Relaxed structures from a DFT study of these cases:
- Mo(CO)6 adsorbed on a full inhibitor layer of trimethylamine (bound by NMe3 → C3H8N* + ½ H2; 3.3 per nm²) on bare Mo(110)
- the reaction Mo(CO)6 → Mo(CO)5* + CO* at a full inhibitor layer of trimethylamine (bound by NMe3 → C3H8N* + ½ H2; 3.3 per nm²) on bare Mo(110)
- the reaction Mo(CO)6 → Mo(CO)6* (between the inhibitors) at a full inhibitor layer of trimethylamine (bound by NMe3 → C3H8N* + ½ H2; 3.3 per nm²) on bare Mo(110)
- Mo(CO)6 adsorbed on a full inhibitor layer of trimethylamine (bound by NMe3 → C3H8N* + ½ H2; 3.3 per nm²), less one molecule per cell, on bare Mo(110)
- the reaction Mo(CO)6 → Mo(CO)5* + CO* at a full inhibitor layer of trimethylamine (bound by NMe3 → C3H8N* + ½ H2; 3.3 per nm²), less one molecule per cell, on bare Mo(110)

They can include metastable forms and reference structures, such as a clean host or a free molecule. Learned potentials proposed many of the starting structures, and made any amorphous part.

A slab (C18H32Mo89N4O6), relaxed in r2SCAN+rVV10 with the first 44 atoms held:
149
Lattice="12.9631 0 0 -6.1003 11.8623 0 0 0 27.5" pbc="T T F"
Mo 6.482 0 6
Mo 9.15 0.539 6
Mo 11.819 1.078 6
Mo 1.525 1.618 6
Mo 4.194 2.157 6
Mo 6.863 2.696 6
Mo 9.532 3.235 6
Mo -0.762 3.774 6
Mo 1.906 4.314 6
Mo 4.575 4.853 6
Mo 7.244 5.392 6
Mo -3.05 5.931 6
Mo -0.381 6.47 6
Mo 2.288 7.01 6
Mo 4.957 7.549 6
Mo 7.625 8.088 6
Mo -2.669 8.627 6
Mo 0 9.166 6
Mo 2.669 9.706 6
Mo 5.338 10.245 6
Mo -4.957 10.784 6
Mo -2.288 11.323 6
Mo 0 0 8.223
Mo 2.669 0.539 8.223
Mo 5.338 1.078 8.223
Mo 8.007 1.618 8.223
Mo 10.676 2.157 8.223
Mo 0.381 2.696 8.223
Mo 3.05 3.235 8.223
Mo 5.719 3.774 8.223
Mo 8.388 4.314 8.223
Mo -1.906 4.853 8.223
Mo 0.763 5.392 8.223
Mo 3.431 5.931 8.223
Mo 6.1 6.47 8.223
Mo 8.769 7.01 8.223
Mo -1.525 7.549 8.223
Mo 1.144 8.088 8.223
Mo 3.813 8.627 8.223
Mo 6.482 9.166 8.223
Mo -3.813 9.706 8.223
Mo -1.144 10.245 8.223
Mo 1.525 10.784 8.223
Mo 4.194 11.323 8.223
Mo 9.138 0.542 10.443
Mo 2.282 7.006 10.449
Mo 4.958 7.565 10.449
Mo 7.626 8.079 10.446
Mo 11.817 1.081 10.48
Mo 1.529 1.621 10.465
Mo 4.216 2.172 10.454
Mo 6.869 2.712 10.469
Mo 9.546 3.237 10.453
Mo -0.752 3.776 10.466
Mo 1.901 4.303 10.458
Mo 4.584 4.853 10.468
Mo 7.237 5.384 10.466
Mo 9.913 5.921 10.463
Mo -0.388 6.475 10.454
Mo -2.657 8.642 10.456
Mo 0.007 9.174 10.458
Mo 2.682 9.715 10.462
Mo 5.339 10.251 10.466
Mo -4.966 10.777 10.462
Mo -2.287 11.33 10.457
Mo 0.377 11.858 10.463
Mo 2.652 0.516 12.561
Mo 5.373 1.058 12.6
Mo 8.037 1.655 12.566
Mo 10.645 2.172 12.564
Mo 3.032 3.248 12.598
Mo 8.375 4.36 12.631
Mo -1.943 4.86 12.602
Mo 0.8 5.372 12.617
Mo 3.456 5.966 12.567
Mo 6.139 6.482 12.617
Mo 8.819 7.08 12.59
Mo -1.501 7.515 12.576
Mo 1.14 8.047 12.581
Mo 3.785 8.591 12.571
Mo 6.458 9.16 12.629
Mo -3.799 9.697 12.562
Mo 1.529 10.813 12.618
Mo 6.875 11.83 12.622
Mo -1.137 10.232 12.713
Mo 4.152 11.284 12.703
Mo 0.353 2.687 12.752
Mo 5.7 3.762 12.754
C 1.456 3.845 14.375
C 6.787 4.948 14.408
C -0.109 11.293 14.431
C 6.122 10.722 14.48
H 2.511 3.616 14.679
H 6.548 5.992 14.738
H 6.351 9.644 14.715
H 5.718 0.452 14.776
H 7.824 4.763 14.785
H 1.269 4.883 14.75
H 0.922 11.106 14.812
N 4.694 10.962 14.886
N 0.544 2.888 15.033
N 5.837 3.995 15.026
N -1.063 10.299 14.961
H 4.242 8.904 15.052
H 11.138 1.138 15.178
H 2.027 1.432 15.248
H 4.328 5.443 15.223
H 0.438 8.848 15.203
H 6.795 11.256 15.171
H -2.548 11.746 15.2
H 7.327 2.544 15.312
H -0.929 4.363 15.277
C 4.127 9.831 15.63
C 10.667 0.308 15.708
C -0.457 9.205 15.719
C -2.162 10.877 15.735
C 4.806 4.664 15.823
H -1.171 8.381 15.768
H 3.065 10.002 15.807
H -2.963 10.14 15.826
H 9.612 0.541 15.853
C 1.252 1.904 15.855
C 6.489 2.982 15.859
C -0.472 3.553 15.851
O 8.44 7.721 15.963
H 5.765 2.202 16.099
H -1.243 2.838 16.125
H 4.058 3.931 16.127
H 0.551 1.145 16.199
H 4.655 9.704 16.587
H 11.155 0.164 16.685
H 1.709 2.393 16.728
H 5.253 5.117 16.719
H -0.195 9.535 16.735
H -1.815 11.176 16.735
H 6.855 3.434 16.791
H -0.011 3.96 16.761
C 8.971 7.132 16.784
O 9.532 3.26 17.163
O -0.136 6.534 17.431
C 9.64 4.323 17.571
C -1.229 6.406 17.738
Mo -3.161 6.189 18.418
C 7.9 5.974 19.149
C -3.009 8.042 19.285
O 6.836 5.845 19.548
O -2.918 9.082 19.751
C -2.418 5.324 20.121
O -2.014 4.851 21.079

A slab (C12H32Mo88N4), relaxed in r2SCAN+rVV10 with the first 44 atoms held:
136
Lattice="12.9631 0 0 -6.1003 11.8623 0 0 0 25" pbc="T T F"
Mo 6.482 0 6
Mo 9.15 0.539 6
Mo 11.819 1.078 6
Mo 1.525 1.618 6
Mo 4.194 2.157 6
Mo 6.863 2.696 6
Mo 9.532 3.235 6
Mo -0.762 3.774 6
Mo 1.906 4.314 6
Mo 4.575 4.853 6
Mo 7.244 5.392 6
Mo -3.05 5.931 6
Mo -0.381 6.47 6
Mo 2.288 7.01 6
Mo 4.957 7.549 6
Mo 7.625 8.088 6
Mo -2.669 8.627 6
Mo 0 9.166 6
Mo 2.669 9.706 6
Mo 5.338 10.245 6
Mo -4.957 10.784 6
Mo -2.288 11.323 6
Mo 0 0 8.223
Mo 2.669 0.539 8.223
Mo 5.338 1.078 8.223
Mo 8.007 1.618 8.223
Mo 10.676 2.157 8.223
Mo 0.381 2.696 8.223
Mo 3.05 3.235 8.223
Mo 5.719 3.774 8.223
Mo 8.388 4.314 8.223
Mo -1.906 4.853 8.223
Mo 0.763 5.392 8.223
Mo 3.431 5.931 8.223
Mo 6.1 6.47 8.223
Mo 8.769 7.01 8.223
Mo -1.525 7.549 8.223
Mo 1.144 8.088 8.223
Mo 3.813 8.627 8.223
Mo 6.482 9.166 8.223
Mo -3.813 9.706 8.223
Mo -1.144 10.245 8.223
Mo 1.525 10.784 8.223
Mo 4.194 11.323 8.223
Mo 9.541 3.245 10.437
Mo 2.285 7.009 10.45
Mo 4.954 7.567 10.445
Mo -4.95 10.774 10.445
Mo 9.149 0.544 10.46
Mo 11.822 1.083 10.469
Mo 1.53 1.617 10.477
Mo 4.214 2.172 10.46
Mo 6.87 2.706 10.468
Mo -0.752 3.773 10.474
Mo 1.904 4.31 10.458
Mo 4.587 4.858 10.464
Mo 7.238 5.384 10.465
Mo 9.915 5.923 10.458
Mo -0.386 6.477 10.451
Mo 7.617 8.09 10.459
Mo -2.659 8.636 10.46
Mo 0.005 9.172 10.456
Mo 2.685 9.714 10.458
Mo 5.339 10.259 10.462
Mo -2.287 11.326 10.46
Mo 0.373 11.854 10.46
Mo -0.006 0.023 12.603
Mo 2.63 0.535 12.569
Mo 5.362 1.058 12.605
Mo 8.016 1.642 12.553
Mo 10.685 2.152 12.599
Mo 3.049 3.261 12.607
Mo 8.393 4.35 12.617
Mo -1.937 4.845 12.59
Mo 0.814 5.398 12.616
Mo 3.469 5.971 12.573
Mo 6.14 6.46 12.625
Mo 8.829 7.069 12.594
Mo -1.513 7.526 12.581
Mo 1.155 8.061 12.582
Mo 3.822 8.61 12.566
Mo 6.492 9.13 12.586
Mo -3.841 9.698 12.579
Mo 1.5 10.8 12.612
Mo 0.407 2.758 12.75
Mo -1.156 10.222 12.71
Mo 4.173 11.306 12.724
Mo 5.712 3.76 12.754
C 11.357 0.526 14.388
C 1.456 3.882 14.389
C 6.82 4.937 14.398
C -0.149 11.292 14.426
H 12.409 0.341 14.715
H 2.511 3.663 14.699
H 7.869 4.759 14.748
H 1.279 4.935 14.733
H 5.672 0.442 14.793
H 11.097 1.544 14.753
H 6.583 5.972 14.753
H 0.886 11.1 14.783
N 5.904 3.961 15.033
N -1.073 10.27 14.96
N 4.353 11.385 14.986
N 0.538 2.953 15.082
H 7.408 2.526 15.229
H 0.48 8.877 15.199
H 5.911 9.986 15.162
H -2.625 11.652 15.181
H 8.91 0.902 15.28
H 2.03 1.514 15.342
H -0.947 4.425 15.259
H 4.377 5.379 15.276
C -0.417 9.21 15.728
C 5.039 10.324 15.728
C -2.192 10.813 15.73
C 9.42 0.114 15.836
C 6.609 2.961 15.834
H -1.099 8.362 15.822
H -2.953 10.039 15.843
C 1.249 1.996 15.932
C -0.471 3.66 15.876
C 4.872 4.595 15.855
H 4.358 9.479 15.853
H 5.908 2.177 16.126
H 4.137 3.842 16.144
H 2.6 11.203 16.111
H -1.232 2.958 16.218
H 0.556 1.236 16.294
H 9.868 0.532 16.75
H 7.04 3.421 16.736
H -0.002 4.137 16.749
H -0.142 9.578 16.728
H 5.362 10.693 16.712
H -1.85 11.15 16.721
H 1.697 2.508 16.795
H 5.318 5.034 16.758

A slab (C18H32Mo89N4O6), relaxed in r2SCAN+rVV10 with the first 44 atoms held:
149
Lattice="12.9631 0 0 -6.1003 11.8623 0 0 0 27.5" pbc="T T F"
Mo 6.482 0 6
Mo 9.15 0.539 6
Mo 11.819 1.078 6
Mo 1.525 1.618 6
Mo 4.194 2.157 6
Mo 6.863 2.696 6
Mo 9.532 3.235 6
Mo -0.762 3.774 6
Mo 1.906 4.314 6
Mo 4.575 4.853 6
Mo 7.244 5.392 6
Mo -3.05 5.931 6
Mo -0.381 6.47 6
Mo 2.288 7.01 6
Mo 4.957 7.549 6
Mo 7.625 8.088 6
Mo -2.669 8.627 6
Mo 0 9.166 6
Mo 2.669 9.706 6
Mo 5.338 10.245 6
Mo -4.957 10.784 6
Mo -2.288 11.323 6
Mo 0 0 8.223
Mo 2.669 0.539 8.223
Mo 5.338 1.078 8.223
Mo 8.007 1.618 8.223
Mo 10.676 2.157 8.223
Mo 0.381 2.696 8.223
Mo 3.05 3.235 8.223
Mo 5.719 3.774 8.223
Mo 8.388 4.314 8.223
Mo -1.906 4.853 8.223
Mo 0.763 5.392 8.223
Mo 3.431 5.931 8.223
Mo 6.1 6.47 8.223
Mo 8.769 7.01 8.223
Mo -1.525 7.549 8.223
Mo 1.144 8.088 8.223
Mo 3.813 8.627 8.223
Mo 6.482 9.166 8.223
Mo -3.813 9.706 8.223
Mo -1.144 10.245 8.223
Mo 1.525 10.784 8.223
Mo 4.194 11.323 8.223
Mo 9.151 0.564 10.446
Mo 11.805 1.105 10.448
Mo 9.522 3.257 10.415
Mo 1.913 4.299 10.442
Mo -3.025 5.918 10.443
Mo -0.352 6.461 10.411
Mo 2.299 7.027 10.444
Mo -2.627 8.608 10.43
Mo 2.697 9.733 10.426
Mo -4.968 10.786 10.441
Mo 0.364 11.859 10.434
Mo 1.518 1.603 10.508
Mo 4.19 2.152 10.455
Mo 6.853 2.707 10.466
Mo -0.751 3.774 10.463
Mo 4.595 4.865 10.496
Mo 7.24 5.383 10.466
Mo 4.977 7.571 10.472
Mo 7.624 8.089 10.513
Mo 0.004 9.156 10.475
Mo 5.329 10.271 10.46
Mo -2.308 11.307 10.494
Mo 8.009 1.675 12.519
Mo -1.941 4.84 12.546
Mo 3.413 5.923 12.534
Mo 1.158 8.068 12.54
Mo 1.527 10.853 12.529
Mo 12.918 0.032 12.645
Mo 5.316 1.042 12.603
Mo 10.687 2.185 12.573
Mo 3.009 3.204 12.632
Mo 8.36 4.372 12.618
Mo 0.813 5.391 12.569
Mo 8.782 6.96 12.594
Mo 3.836 8.689 12.621
Mo 2.636 0.545 12.682
Mo 0.386 2.805 12.745
Mo 5.674 3.734 12.739
Mo -1.469 7.502 12.651
Mo 6.478 9.233 12.684
Mo -3.657 9.579 12.685
Mo -1.045 10.259 12.73
Mo 4.167 11.395 12.729
Mo 6.085 6.553 12.914
C 4.599 7.238 14.039
C -5.13 10.383 13.97
C -2.949 8.215 14.148
C 0.06 11.347 14.346
O -4.831 11.672 14.313
C 11.225 0.708 14.432
C 1.408 3.969 14.387
C 6.804 4.745 14.448
H 1.162 11.27 14.557
H 10.952 1.772 14.662
H 2.45 3.749 14.721
H 1.235 5.037 14.694
O -1.911 7.671 14.691
H 5.846 0.459 14.77
H 7.831 4.477 14.791
O 3.736 7.722 14.792
H 12.203 0.554 14.899
H 6.653 5.762 14.872
N 5.809 3.818 15.017
Mo 7.956 8.413 15.001
H 1.112 9.058 14.995
N -0.635 10.241 15.007
N 4.119 11.67 15.015
N 0.471 3.072 15.087
H -1.037 4.548 15.144
H 8.821 1.344 15.159
H 7.174 2.254 15.186
H 4.322 5.282 15.342
H 5.52 10.149 15.334
H 1.994 1.691 15.523
H -2.366 11.339 15.467
C 0.288 9.312 15.674
C 9.224 0.548 15.785
C 6.43 2.752 15.802
C -0.572 3.816 15.809
C 4.814 4.475 15.877
C 8.71 6.825 15.945
C 4.7 10.626 15.864
C 1.165 2.183 16.03
H -0.249 8.411 15.954
C -1.659 10.67 15.959
H 5.664 2.034 16.099
H 3.943 9.874 16.082
H 2.326 11.742 16.108
H -1.335 3.128 16.17
H 4.075 3.729 16.173
C 6.378 8 16.15
H -2.187 9.789 16.31
H 0.484 1.418 16.4
O 9.187 5.949 16.528
C -4.593 9.626 16.498
H 0.716 9.788 16.568
H 9.691 0.996 16.673
H 6.909 3.167 16.699
H -0.134 4.345 16.666
H 5.297 4.884 16.773
H 5.079 11.06 16.8
H -1.195 11.18 16.816
H 1.541 2.767 16.88
O 5.594 7.72 16.956
O -4.48 10.39 17.361
